Relaxed structures from a DFT study of the etch step (*O)TiF3 + HF(g) → *OH + TiF4(g) (HF breaking the last Ti-O back bond; once the site has reacted with 2 HF; Ti in place of the reacting Si atom; the site also has a dative bond to *OH) on α-cristobalite SiO2(101) with 4.9 single silanols per nm²

They can include metastable forms, forms that only their symmetry keeps from distorting, and reference structures, such as a clean host or a free molecule. Many lattices were held, and may come from another functional. Learned potentials proposed many of the starting structures, and made any amorphous part.

A slab (3 F, 17 H, 63 O, 31 Si and 1 Ti atoms), relaxed in r2SCAN+rVV10 with the first 40 atoms held:
115
Lattice="12.8567 0 0 -2.0524 12.6918 0 0 0 22.5" pbc="T T F"
H 7.08 2.814 6
H 3.353 5.987 6
H -0.375 9.16 6
H 8.755 12.333 6
H 1.73 0.184 6.474
H 10.859 3.357 6.474
H 7.132 6.53 6.474
H 3.405 9.703 6.474
O 5.86 1.102 7.332
O 2.133 4.275 7.332
O 11.262 7.448 7.332
O 7.535 10.621 7.332
Si 6.589 2.542 7.355
Si 2.862 5.715 7.355
Si -0.866 8.888 7.355
Si 8.264 12.061 7.355
Si 2.254 0.295 7.843
O 9.267 0.518 7.774
Si 11.383 3.467 7.843
O 5.539 3.691 7.774
Si 7.656 6.64 7.843
O 1.812 6.864 7.774
Si 3.929 9.813 7.843
O 10.941 10.037 7.774
O 0 2.816 7.898
O 9.129 5.989 7.898
O 5.402 9.162 7.898
O 1.675 12.335 7.898
Si 5.232 0.017 8.345
O 2.383 1.84 8.29
Si 1.505 3.19 8.345
O 11.512 5.013 8.29
Si 10.634 6.363 8.345
O 7.785 8.186 8.29
Si 6.907 9.536 8.345
O 4.058 11.358 8.29
O 7.806 2.577 8.414
O 4.078 5.75 8.414
O 0.351 8.923 8.414
O 9.481 12.096 8.414
Si 5.382 4.899 8.842
Si 1.648 8.065 8.848
Si 9.105 1.721 8.853
O 10.409 2.676 8.864
O 6.685 5.849 8.864
O 2.952 9.017 8.868
Si 10.776 11.238 8.851
O -0.774 12.19 8.866
O 1.533 3.792 9.848
O 10.679 7.008 9.818
O 6.91 10.162 9.831
O 5.289 0.597 9.856
O 5.189 4.338 10.34
O 1.418 7.482 10.338
O 10.548 10.667 10.346
O 8.904 1.178 10.357
O 1.591 11.659 11.119
Si 4.46 0.379 11.218
O 9.177 5.374 11.224
O 5.482 8.441 11.212
O 0.032 2.155 11.272
Si 0.856 3.549 11.291
Si 9.994 6.775 11.252
Si 6.203 9.903 11.266
O 3.441 1.647 11.358
O -0.127 4.785 11.614
O 8.988 7.992 11.561
O 5.078 10.99 11.631
Si 9.381 1.395 11.889
Si 5.677 4.508 11.869
Si 1.913 7.67 11.866
Si 10.999 10.845 11.887
O 10.831 0.713 12.086
O 7.153 3.896 12.087
O 3.385 7.052 12.061
O -0.4 10.17 12.105
H 5.353 11.824 12.056
O 2.008 9.246 12.249
Si 1.141 10.599 12.245
O 9.547 2.961 12.288
O 5.754 6.052 12.341
O -1.703 12.402 12.296
Si 12.37 1.091 12.388
Si 8.688 4.326 12.363
O 11.147 6.755 12.385
Si 4.926 7.441 12.359
O 7.375 9.918 12.387
O 1.993 3.502 12.462
O 5.332 0.375 12.571
Si 3.367 2.668 12.613
Si 8.698 9.07 12.738
O 8.314 0.619 12.832
O 4.627 3.657 12.753
Si -0.388 5.901 12.763
O 0.886 6.895 12.846
O 9.963 10.075 12.855
H 7.719 1.104 13.419
O 1.382 11.408 13.676
O 8.964 4.965 13.836
O 5.165 8.091 13.834
O -0.204 1.679 13.878
O 3.417 1.753 13.992
H 8.672 5.871 14.008
H 4.784 8.961 14.01
H 12.417 2.595 14.072
O 8.464 8.243 14.125
O -0.635 5.148 14.183
Ti 5.056 0.128 14.39
H 2.62 1.632 14.522
H 11.299 5.143 14.471
H 7.565 8.303 14.471
H 0.942 11.092 14.474
F 3.992 11.367 14.637
F 6.244 1.353 14.89
F 1.911 12.683 15.82

A slab (3 F, 17 H, 63 O, 31 Si and 1 Ti atoms), relaxed in r2SCAN+rVV10 with the first 40 atoms held:
115
Lattice="12.8567 0 0 -2.0524 12.6918 0 0 0 22.5" pbc="T T F"
H 7.08 2.814 6
H 3.353 5.987 6
H -0.375 9.16 6
H 8.755 12.333 6
H 1.73 0.184 6.474
H 10.859 3.357 6.474
H 7.132 6.53 6.474
H 3.405 9.703 6.474
O 5.86 1.102 7.332
O 2.133 4.275 7.332
O 11.262 7.448 7.332
O 7.535 10.621 7.332
Si 6.589 2.542 7.355
Si 2.862 5.715 7.355
Si -0.866 8.888 7.355
Si 8.264 12.061 7.355
Si 2.254 0.295 7.843
O 9.267 0.518 7.774
Si 11.383 3.467 7.843
O 5.539 3.691 7.774
Si 7.656 6.64 7.843
O 1.812 6.864 7.774
Si 3.929 9.813 7.843
O 10.941 10.037 7.774
O 0 2.816 7.898
O 9.129 5.989 7.898
O 5.402 9.162 7.898
O 1.675 12.335 7.898
Si 5.232 0.017 8.345
O 2.383 1.84 8.29
Si 1.505 3.19 8.345
O 11.512 5.013 8.29
Si 10.634 6.363 8.345
O 7.785 8.186 8.29
Si 6.907 9.536 8.345
O 4.058 11.358 8.29
O 7.806 2.577 8.414
O 4.078 5.75 8.414
O 0.351 8.923 8.414
O 9.481 12.096 8.414
Si 9.113 1.723 8.842
Si 1.649 8.061 8.846
Si 10.778 11.241 8.846
O 10.408 2.684 8.863
Si 5.377 4.892 8.852
O 6.681 5.844 8.866
O 2.948 9.022 8.868
O -0.772 12.191 8.865
O 1.537 3.873 9.8
O 10.644 7.013 9.823
O 6.915 10.146 9.837
O 5.254 0.592 9.877
O 8.979 1.125 10.331
O 5.175 4.293 10.338
O 1.43 7.451 10.324
O 10.56 10.684 10.346
O 1.582 11.65 11.146
O 0.173 2.153 11.208
Si 0.878 3.613 11.239
Si 4.465 0.356 11.262
O 9.168 5.411 11.273
Si 9.983 6.809 11.282
O 5.461 8.461 11.258
Si 6.217 9.899 11.279
O 3.483 1.615 11.545
O -0.184 4.774 11.585
O 9.004 8.044 11.619
O 5.118 11.036 11.617
Si 9.496 1.407 11.835
Si 1.935 7.631 11.85
Si 5.694 4.467 11.864
Si 11.024 10.874 11.879
H 5.485 11.907 11.864
O 10.96 0.782 12.117
O 7.168 3.846 12.051
O 3.401 7.015 12.061
O -0.399 10.147 12.109
O 9.613 2.981 12.165
O 2.039 9.218 12.192
Si 1.144 10.541 12.237
O 2.053 3.676 12.347
O 5.783 6.023 12.272
O -1.581 12.429 12.267
Si 12.509 1.136 12.362
Si 8.689 4.3 12.355
O 11.162 6.787 12.389
Si 4.945 7.397 12.372
O 7.377 9.937 12.403
O 5.402 0.242 12.606
O 8.384 0.609 12.695
Si 3.327 2.752 12.705
Si -0.398 5.895 12.744
O 4.671 3.637 12.815
O 0.89 6.877 12.823
Si 8.724 9.137 12.793
O 9.959 10.186 12.86
H 8.334 0.608 13.658
O 1.462 11.231 13.728
O -0.115 1.834 13.816
O 8.788 4.865 13.866
O 5.204 7.957 13.869
H 0.805 1.868 14.126
O 2.89 2.075 14.12
H 4.79 8.796 14.119
H 0.745 11.738 14.13
H 9.654 5.124 14.203
O -0.718 5.169 14.161
Ti 3.469 12.131 14.205
H -0.439 4.251 14.265
O 8.596 8.46 14.252
F 3.888 10.403 14.359
H 7.755 8.037 14.458
H 3.526 1.631 14.699
F 7.029 0.094 14.883
F 4.458 0.266 15.398

A slab (3 F, 17 H, 63 O, 31 Si and 1 Ti atoms), relaxed in r2SCAN+rVV10 with the first 40 atoms held:
115
Lattice="12.8567 0 0 -2.0524 12.6918 0 0 0 22.5" pbc="T T F"
H 7.08 2.814 6
H 3.353 5.987 6
H -0.375 9.16 6
H 8.755 12.333 6
H 1.73 0.184 6.474
H 10.859 3.357 6.474
H 7.132 6.53 6.474
H 3.405 9.703 6.474
O 5.86 1.102 7.332
O 2.133 4.275 7.332
O 11.262 7.448 7.332
O 7.535 10.621 7.332
Si 6.589 2.542 7.355
Si 2.862 5.715 7.355
Si -0.866 8.888 7.355
Si 8.264 12.061 7.355
Si 2.254 0.295 7.843
O 9.267 0.518 7.774
Si 11.383 3.467 7.843
O 5.539 3.691 7.774
Si 7.656 6.64 7.843
O 1.812 6.864 7.774
Si 3.929 9.813 7.843
O 10.941 10.037 7.774
O 0 2.816 7.898
O 9.129 5.989 7.898
O 5.402 9.162 7.898
O 1.675 12.335 7.898
Si 5.232 0.017 8.345
O 2.383 1.84 8.29
Si 1.505 3.19 8.345
O 11.512 5.013 8.29
Si 10.634 6.363 8.345
O 7.785 8.186 8.29
Si 6.907 9.536 8.345
O 4.058 11.358 8.29
O 7.806 2.577 8.414
O 4.078 5.75 8.414
O 0.351 8.923 8.414
O 9.481 12.096 8.414
Si 9.113 1.723 8.842
Si 1.648 8.061 8.844
Si 10.778 11.239 8.846
O 10.408 2.684 8.862
Si 5.377 4.892 8.852
O 6.681 5.845 8.866
O 2.948 9.022 8.869
O -0.772 12.191 8.865
O 1.538 3.876 9.798
O 10.645 7.013 9.823
O 6.91 10.147 9.838
O 5.252 0.597 9.876
O 8.979 1.125 10.33
O 5.177 4.298 10.341
O 1.421 7.443 10.318
O 10.569 10.666 10.341
O 0.172 2.159 11.203
Si 0.879 3.616 11.238
O 1.603 11.651 11.153
Si 4.468 0.368 11.266
O 9.17 5.409 11.272
Si 9.983 6.808 11.281
O 5.459 8.461 11.26
Si 6.219 9.897 11.283
O 3.482 1.619 11.551
O -0.186 4.776 11.581
O 9.004 8.04 11.621
O 5.122 11.033 11.636
Si 9.498 1.407 11.834
Si 1.93 7.62 11.841
Si 5.691 4.471 11.869
Si 11.033 10.872 11.873
H 5.494 11.905 11.878
O 3.398 7.005 12.044
O 10.962 0.786 12.115
O 7.167 3.852 12.057
O -0.39 10.143 12.117
O 9.609 2.98 12.168
O 2.032 9.206 12.187
Si 1.153 10.542 12.23
O -1.582 12.43 12.232
O 2.053 3.686 12.346
O 5.78 6.026 12.281
Si 12.514 1.134 12.353
Si 8.689 4.301 12.356
O 11.162 6.788 12.39
Si 4.936 7.398 12.37
O 7.383 9.932 12.404
O 5.408 0.256 12.609
O 8.388 0.604 12.692
Si 3.322 2.756 12.713
Si -0.4 5.892 12.743
O 4.668 3.64 12.816
O 0.89 6.872 12.824
Si 8.732 9.137 12.793
O 9.968 10.184 12.857
H 8.333 0.613 13.655
O 1.471 11.293 13.691
O -0.098 1.818 13.811
O 8.797 4.872 13.866
O 5.172 7.966 13.869
H 0.825 1.834 14.116
O 2.878 2.102 14.133
H 4.77 8.813 14.108
H 9.671 5.108 14.2
O -0.726 5.167 14.159
Ti 3.485 12.165 14.214
H -0.416 4.262 14.28
O 8.614 8.466 14.256
F 3.882 10.435 14.437
H 7.785 8.02 14.461
H 0.976 10.991 14.461
H 3.475 1.56 14.668
F 7.048 0.13 14.882
F 4.481 0.268 15.426

A slab (4 F, 18 H, 63 O, 31 Si and 1 Ti atoms), relaxed in r2SCAN+rVV10 with the first 40 atoms held:
117
Lattice="12.8567 0 0 -2.0524 12.6918 0 0 0 25" pbc="T T F"
H 7.08 2.814 6
H 3.353 5.987 6
H -0.375 9.16 6
H 8.755 12.333 6
H 1.73 0.184 6.474
H 10.859 3.357 6.474
H 7.132 6.53 6.474
H 3.405 9.703 6.474
O 5.86 1.102 7.332
O 2.133 4.275 7.332
O 11.262 7.448 7.332
O 7.535 10.621 7.332
Si 6.589 2.542 7.355
Si 2.862 5.715 7.355
Si -0.866 8.888 7.355
Si 8.264 12.061 7.355
Si 2.254 0.295 7.843
O 9.267 0.518 7.774
Si 11.383 3.467 7.843
O 5.539 3.691 7.774
Si 7.656 6.64 7.843
O 1.812 6.864 7.774
Si 3.929 9.813 7.843
O 10.941 10.037 7.774
O 0 2.816 7.898
O 9.129 5.989 7.898
O 5.402 9.162 7.898
O 1.675 12.335 7.898
Si 5.232 0.017 8.345
O 2.383 1.84 8.29
Si 1.505 3.19 8.345
O 11.512 5.013 8.29
Si 10.634 6.363 8.345
O 7.785 8.186 8.29
Si 6.907 9.536 8.345
O 4.058 11.358 8.29
O 7.806 2.577 8.414
O 4.078 5.75 8.414
O 0.351 8.923 8.414
O 9.481 12.096 8.414
Si 9.106 1.718 8.848
Si 5.375 4.898 8.842
Si 1.648 8.063 8.846
Si 10.773 11.238 8.842
O 10.41 2.674 8.866
O 6.687 5.839 8.867
O 2.951 9.017 8.869
O -0.772 12.183 8.869
O 1.556 3.844 9.821
O 10.694 7.003 9.823
O 6.908 10.147 9.838
O 5.327 0.568 9.888
O 8.913 1.126 10.333
O 5.12 4.345 10.333
O 1.416 7.465 10.33
O 10.506 10.649 10.32
O 1.732 11.593 11.14
O 0.277 2.066 11.236
O 9.377 5.222 11.213
O 5.585 8.338 11.217
Si 4.517 0.353 11.275
O 3.443 1.588 11.345
Si 0.945 3.538 11.276
Si 10.074 6.68 11.273
Si 6.267 9.816 11.29
O 9.004 7.825 11.646
O -0.127 4.676 11.659
O 5.138 10.874 11.745
Si 9.52 1.253 11.825
O 7.226 3.884 11.824
Si 5.721 4.44 11.829
Si 1.966 7.599 11.843
Si 11.059 10.75 11.827
O 11.026 0.678 11.864
O -0.339 10.043 11.892
O 3.443 6.98 11.967
H 5.501 11.69 12.146
Si 1.173 10.5 12.176
Si 12.535 1.004 12.306
O 9.566 2.804 12.306
Si 8.739 4.192 12.298
O 2.066 9.167 12.266
O -1.573 12.29 12.286
O 2.118 3.587 12.404
O 5.776 5.953 12.397
O 11.241 6.719 12.391
Si 4.969 7.354 12.35
O 7.474 9.837 12.373
Si 3.405 2.633 12.584
O 5.261 0.445 12.735
O 4.758 3.495 12.74
O 8.639 0.306 12.803
Si -0.324 5.832 12.785
O 0.978 6.79 12.832
Si 8.776 8.978 12.764
O 10.069 9.958 12.822
H 6.355 1.634 13.277
H 8.112 0.813 13.447
O 1.22 11.31 13.618
O -0.11 1.59 13.812
F 7.058 2.058 13.769
O 8.897 4.822 13.79
O 5.133 8.021 13.825
O 3.224 1.732 13.97
H 12.406 2.468 14.023
H 8.526 5.695 13.969
H 4.724 8.882 13.976
O -0.561 5.114 14.223
O 8.556 8.243 14.2
H 0.641 11.041 14.343
H 2.348 1.718 14.381
Ti 4.623 0.061 14.571
H 11.393 5.165 14.561
H 7.686 8.369 14.595
F 3.656 11.386 14.86
F 5.456 1.254 15.535
F 1.253 12.459 15.763

A slab (4 F, 18 H, 63 O, 31 Si and 1 Ti atoms), relaxed in r2SCAN+rVV10 with the first 40 atoms held:
117
Lattice="12.8567 0 0 -2.0524 12.6918 0 0 0 25" pbc="T T F"
H 7.08 2.814 6
H 3.353 5.987 6
H -0.375 9.16 6
H 8.755 12.333 6
H 1.73 0.184 6.474
H 10.859 3.357 6.474
H 7.132 6.53 6.474
H 3.405 9.703 6.474
O 5.86 1.102 7.332
O 2.133 4.275 7.332
O 11.262 7.448 7.332
O 7.535 10.621 7.332
Si 6.589 2.542 7.355
Si 2.862 5.715 7.355
Si -0.866 8.888 7.355
Si 8.264 12.061 7.355
Si 2.254 0.295 7.843
O 9.267 0.518 7.774
Si 11.383 3.467 7.843
O 5.539 3.691 7.774
Si 7.656 6.64 7.843
O 1.812 6.864 7.774
Si 3.929 9.813 7.843
O 10.941 10.037 7.774
O 0 2.816 7.898
O 9.129 5.989 7.898
O 5.402 9.162 7.898
O 1.675 12.335 7.898
Si 5.232 0.017 8.345
O 2.383 1.84 8.29
Si 1.505 3.19 8.345
O 11.512 5.013 8.29
Si 10.634 6.363 8.345
O 7.785 8.186 8.29
Si 6.907 9.536 8.345
O 4.058 11.358 8.29
O 7.806 2.577 8.414
O 4.078 5.75 8.414
O 0.351 8.923 8.414
O 9.481 12.096 8.414
Si 9.106 1.722 8.847
Si 5.382 4.899 8.838
O 10.41 2.674 8.867
O 6.685 5.848 8.864
Si 1.648 8.065 8.851
O 2.955 9.015 8.866
Si 10.777 11.236 8.852
O -0.774 12.19 8.867
O 5.263 0.629 9.848
O 10.687 6.998 9.823
O 6.92 10.163 9.831
O 1.542 3.778 9.851
O 5.188 4.323 10.327
O 1.422 7.486 10.342
O 10.539 10.664 10.343
O 8.908 1.173 10.357
O 9.197 5.348 11.223
O 5.561 8.38 11.196
O 1.748 11.611 11.204
Si 4.539 0.358 11.269
O 0.041 2.117 11.26
Si 0.86 3.515 11.287
Si 10.019 6.746 11.262
Si 6.255 9.847 11.273
O 3.438 1.542 11.528
O -0.139 4.737 11.607
O 9.009 7.955 11.585
O 5.099 10.891 11.684
Si 9.421 1.402 11.867
Si 5.696 4.482 11.851
Si 1.94 7.641 11.867
Si 11.056 10.815 11.869
O 7.168 3.843 12.029
O 3.423 7.016 12.006
O -0.335 10.156 12.007
O 10.843 0.695 12.122
H 5.376 11.707 12.126
O 9.583 2.955 12.291
O 5.81 6.019 12.328
Si 4.96 7.392 12.333
O 2.038 9.192 12.315
Si 1.196 10.575 12.322
O -1.684 12.372 12.296
Si 12.401 1.061 12.392
Si 8.686 4.302 12.353
O 11.176 6.721 12.391
O 7.436 9.906 12.383
O 5.537 0.45 12.538
H 6.439 0.803 12.478
O 1.987 3.472 12.462
Si 3.376 2.677 12.678
O 4.611 3.688 12.734
O 8.252 0.671 12.763
Si -0.362 5.857 12.761
O 0.93 6.824 12.833
Si 8.754 9.051 12.751
O 10.035 10.033 12.85
H 8.265 0.782 13.721
O 1.369 11.394 13.701
O 8.923 4.933 13.832
O 5.171 8.043 13.812
O -0.173 1.657 13.876
H 8.611 5.829 14.016
H 4.686 8.851 14.008
H -0.365 2.584 14.063
O 3.403 1.968 14.188
O -0.599 5.098 14.18
O 8.512 8.252 14.152
H 2.617 1.458 14.442
F 6.048 2.203 14.525
H 11.351 5.131 14.508
H 7.62 8.332 14.511
H 1.054 11.135 14.569
Ti 5 1.033 15.401
F 4.055 12.353 15.36
F 3.467 0.157 15.866
F 5.226 1.764 16.969

A slab (4 F, 18 H, 63 O, 31 Si and 1 Ti atoms), relaxed in r2SCAN+rVV10 with the first 40 atoms held:
117
Lattice="12.8567 0 0 -2.0524 12.6918 0 0 0 25" pbc="T T F"
H 7.08 2.814 6
H 3.353 5.987 6
H -0.375 9.16 6
H 8.755 12.333 6
H 1.73 0.184 6.474
H 10.859 3.357 6.474
H 7.132 6.53 6.474
H 3.405 9.703 6.474
O 5.86 1.102 7.332
O 2.133 4.275 7.332
O 11.262 7.448 7.332
O 7.535 10.621 7.332
Si 6.589 2.542 7.355
Si 2.862 5.715 7.355
Si -0.866 8.888 7.355
Si 8.264 12.061 7.355
Si 2.254 0.295 7.843
O 9.267 0.518 7.774
Si 11.383 3.467 7.843
O 5.539 3.691 7.774
Si 7.656 6.64 7.843
O 1.812 6.864 7.774
Si 3.929 9.813 7.843
O 10.941 10.037 7.774
O 0 2.816 7.898
O 9.129 5.989 7.898
O 5.402 9.162 7.898
O 1.675 12.335 7.898
Si 5.232 0.017 8.345
O 2.383 1.84 8.29
Si 1.505 3.19 8.345
O 11.512 5.013 8.29
Si 10.634 6.363 8.345
O 7.785 8.186 8.29
Si 6.907 9.536 8.345
O 4.058 11.358 8.29
O 7.806 2.577 8.414
O 4.078 5.75 8.414
O 0.351 8.923 8.414
O 9.481 12.096 8.414
Si 9.107 1.719 8.845
Si 5.382 4.897 8.842
Si 1.65 8.065 8.849
Si 10.778 11.24 8.848
O 10.407 2.677 8.862
O 6.683 5.848 8.866
O 2.952 9.019 8.868
O -0.772 12.191 8.865
O 1.519 3.795 9.844
O 10.632 7.004 9.826
O 6.909 10.162 9.831
O 5.312 0.614 9.855
O 8.919 1.122 10.326
O 5.184 4.312 10.33
O 1.428 7.489 10.343
O 10.57 10.67 10.343
O 1.663 11.677 11.139
Si 4.487 0.417 11.22
O 5.522 8.423 11.225
O 3.429 1.656 11.329
O -0.051 2.208 11.272
Si 0.812 3.579 11.275
O 9.155 5.421 11.31
Si 9.977 6.816 11.29
Si 6.233 9.888 11.277
O -0.134 4.839 11.589
O 8.993 8.046 11.622
O 5.095 10.967 11.662
Si 9.377 1.386 11.855
Si 5.675 4.475 11.861
Si 1.934 7.674 11.868
Si 11.028 10.896 11.876
O 9.572 2.967 12.137
O 7.14 3.832 12.08
O 3.407 7.059 12.054
O -0.366 10.231 12.109
H 5.423 11.762 12.117
O 10.805 0.695 12.161
Si 1.183 10.616 12.247
O -1.675 12.465 12.238
O 5.76 6.015 12.319
O 2.028 9.253 12.251
Si 12.35 1.117 12.391
O 1.96 3.516 12.435
Si 8.675 4.295 12.365
O 11.171 6.816 12.379
Si 4.956 7.415 12.36
O 7.397 9.951 12.397
O 5.351 0.482 12.593
Si 3.328 2.682 12.58
H 7.352 1.032 12.739
O 4.607 3.639 12.748
O 8.259 0.694 12.814
Si -0.386 5.938 12.756
Si 8.738 9.145 12.797
O 0.909 6.908 12.853
O 9.993 10.167 12.859
O 1.446 11.425 13.682
O 5.212 8.022 13.845
O -0.168 1.695 13.875
O 8.903 4.891 13.851
O 3.315 1.756 13.959
H 4.92 8.921 14.035
H 12.412 2.593 14.097
O -0.651 5.16 14.159
O 8.609 8.479 14.26
Ti 4.956 0.238 14.419
H 2.472 1.617 14.412
H 11.299 5.237 14.483
H 7.77 8.057 14.475
H 0.986 11.123 14.476
H 8.366 4.499 14.563
F 4.026 11.615 14.75
F 5.964 1.614 15.011
H 6.758 2.924 15.408
F 7.236 3.711 15.63
F 3.839 0.017 15.81

A slab (4 F, 18 H, 63 O, 31 Si and 1 Ti atoms), relaxed in r2SCAN+rVV10 with the first 40 atoms held:
117
Lattice="12.8567 0 0 -2.0524 12.6918 0 0 0 25" pbc="T T F"
H 7.08 2.814 6
H 3.353 5.987 6
H -0.375 9.16 6
H 8.755 12.333 6
H 1.73 0.184 6.474
H 10.859 3.357 6.474
H 7.132 6.53 6.474
H 3.405 9.703 6.474
O 5.86 1.102 7.332
O 2.133 4.275 7.332
O 11.262 7.448 7.332
O 7.535 10.621 7.332
Si 6.589 2.542 7.355
Si 2.862 5.715 7.355
Si -0.866 8.888 7.355
Si 8.264 12.061 7.355
Si 2.254 0.295 7.843
O 9.267 0.518 7.774
Si 11.383 3.467 7.843
O 5.539 3.691 7.774
Si 7.656 6.64 7.843
O 1.812 6.864 7.774
Si 3.929 9.813 7.843
O 10.941 10.037 7.774
O 0 2.816 7.898
O 9.129 5.989 7.898
O 5.402 9.162 7.898
O 1.675 12.335 7.898
Si 5.232 0.017 8.345
O 2.383 1.84 8.29
Si 1.505 3.19 8.345
O 11.512 5.013 8.29
Si 10.634 6.363 8.345
O 7.785 8.186 8.29
Si 6.907 9.536 8.345
O 4.058 11.358 8.29
O 7.806 2.577 8.414
O 4.078 5.75 8.414
O 0.351 8.923 8.414
O 9.481 12.096 8.414
Si 9.102 1.719 8.84
Si 5.377 4.893 8.848
Si 1.65 8.061 8.85
O 10.407 2.669 8.865
O 6.679 5.849 8.864
O 2.949 9.028 8.867
Si 10.775 11.24 8.852
O -0.772 12.188 8.862
O 1.564 3.862 9.807
O 10.656 7.038 9.81
O 6.93 10.17 9.828
O 5.314 0.549 9.889
O 8.871 1.104 10.316
O 5.181 4.288 10.328
O 1.469 7.452 10.334
O 10.538 10.7 10.355
H 5.077 11.779 10.926
O 1.54 11.713 11.122
Si 4.481 0.381 11.272
O 0.227 2.217 11.305
Si 0.967 3.653 11.287
O 9.215 5.475 11.313
Si 10.037 6.862 11.291
O 5.491 8.535 11.305
Si 6.299 9.935 11.296
O 3.568 1.688 11.504
O -0.062 4.849 11.615
O 9.054 8.092 11.632
O 5.336 11.205 11.657
O 10.998 0.717 11.803
Si 9.55 1.421 11.753
Si 5.764 4.484 11.828
O 7.242 3.852 11.946
Si 1.982 7.687 11.854
Si 11.027 10.899 11.883
O 9.71 3.001 12.016
O 3.455 7.087 12.082
O 2.051 9.287 12.13
O -0.402 10.152 12.062
O 5.855 6.053 12.194
Si 1.125 10.587 12.211
Si 12.472 1.13 12.335
Si 8.762 4.288 12.301
O -1.571 12.449 12.279
O 2.158 3.698 12.378
O 11.241 6.851 12.363
Si 5.011 7.414 12.385
O 7.424 9.961 12.439
O 5.438 0.196 12.583
Si 3.439 2.774 12.722
O 4.77 3.685 12.823
Si -0.325 5.967 12.765
Si 8.771 9.154 12.833
O 8.585 0.856 12.928
O 0.962 6.947 12.86
O 9.989 10.215 12.898
H 6.175 12.65 12.853
O 1.425 11.275 13.703
O 8.965 4.797 13.828
O 12.483 1.674 13.853
O 5.318 7.908 13.896
H -0.385 2.617 14.046
H 0.802 11.957 13.998
H 8.082 1.767 14.135
O 3.142 1.991 14.104
Ti 3.513 11.964 14.145
O -0.599 5.212 14.175
H 4.842 8.694 14.201
F 3.751 10.184 14.174
O 8.628 8.457 14.276
H 8.627 4.149 14.469
H 11.346 5.27 14.488
H 7.776 8.054 14.481
F 7.83 2.465 14.745
F 5.144 12.31 14.707
H 3.822 1.869 14.773
F 4.701 0.104 15.453

A slab (4 F, 18 H, 63 O, 31 Si and 1 Ti atoms), relaxed in r2SCAN+rVV10 with the first 40 atoms held:
117
Lattice="12.8567 0 0 -2.0524 12.6918 0 0 0 25" pbc="T T F"
H 7.08 2.814 6
H 3.353 5.987 6
H -0.375 9.16 6
H 8.755 12.333 6
H 1.73 0.184 6.474
H 10.859 3.357 6.474
H 7.132 6.53 6.474
H 3.405 9.703 6.474
O 5.86 1.102 7.332
O 2.133 4.275 7.332
O 11.262 7.448 7.332
O 7.535 10.621 7.332
Si 6.589 2.542 7.355
Si 2.862 5.715 7.355
Si -0.866 8.888 7.355
Si 8.264 12.061 7.355
Si 2.254 0.295 7.843
O 9.267 0.518 7.774
Si 11.383 3.467 7.843
O 5.539 3.691 7.774
Si 7.656 6.64 7.843
O 1.812 6.864 7.774
Si 3.929 9.813 7.843
O 10.941 10.037 7.774
O 0 2.816 7.898
O 9.129 5.989 7.898
O 5.402 9.162 7.898
O 1.675 12.335 7.898
Si 5.232 0.017 8.345
O 2.383 1.84 8.29
Si 1.505 3.19 8.345
O 11.512 5.013 8.29
Si 10.634 6.363 8.345
O 7.785 8.186 8.29
Si 6.907 9.536 8.345
O 4.058 11.358 8.29
O 7.806 2.577 8.414
O 4.078 5.75 8.414
O 0.351 8.923 8.414
O 9.481 12.096 8.414
Si 9.107 1.726 8.848
Si 5.379 4.895 8.848
Si 1.649 8.064 8.85
O 10.412 2.675 8.862
O 6.68 5.851 8.862
O 2.95 9.025 8.867
Si 10.771 11.237 8.857
O -0.778 12.187 8.861
O 1.551 3.801 9.838
O 10.717 7.03 9.805
O 6.951 10.137 9.838
O 5.246 0.555 9.88
O 5.193 4.319 10.342
O 1.451 7.471 10.338
O 8.901 1.217 10.361
O 10.502 10.698 10.359
O 1.358 11.756 11.085
O 9.156 5.45 11.185
Si 10.027 6.812 11.235
Si 4.447 0.312 11.265
O 0.089 2.2 11.326
Si 0.917 3.593 11.306
O 5.318 8.662 11.291
Si 6.277 9.965 11.292
O 9.055 8.056 11.536
O -0.054 4.844 11.617
H 4.589 11.547 11.618
O 3.693 1.674 11.655
O 5.533 11.338 11.686
Si 9.424 1.515 11.863
Si 5.696 4.603 11.855
Si 1.905 7.75 11.868
Si 10.941 10.876 11.905
O 10.845 0.784 12.058
O 7.166 3.979 12.095
O 1.973 9.354 12.123
O -0.485 10.153 12.108
O 9.597 3.077 12.229
O 5.797 6.189 12.156
O 3.368 7.146 12.15
Si 1.029 10.648 12.229
Si 8.701 4.415 12.347
O -1.722 12.428 12.318
Si 12.382 1.142 12.423
O 2.075 3.566 12.431
O 11.155 6.756 12.384
Si 4.918 7.525 12.389
O 7.393 9.857 12.44
O 3.403 12.503 12.444
H 6.028 12.668 12.641
Si 3.448 2.8 12.806
O 4.659 3.869 12.846
Si -0.354 5.947 12.769
Si 8.735 9.046 12.772
O 8.311 0.905 12.889
O 0.865 7.007 12.854
O 9.925 10.127 12.909
H 7.152 1.391 13.682
O 1.315 11.364 13.7
O 8.992 5.052 13.813
O 12.575 1.694 13.927
O 5.263 8.032 13.89
H 8.75 5.976 13.984
H 0.668 12.007 14.023
H -0.258 2.638 14.115
O 8.509 8.149 14.115
F 6.307 1.503 14.197
O 3.255 2.07 14.235
O -0.574 5.187 14.186
H 4.742 8.784 14.216
Ti 3.52 11.981 14.234
F 3.522 10.182 14.279
H 11.366 5.153 14.487
H 7.61 8.205 14.468
F 5.217 11.916 14.71
H 3.989 2.036 14.856
F 2.641 12.645 15.613
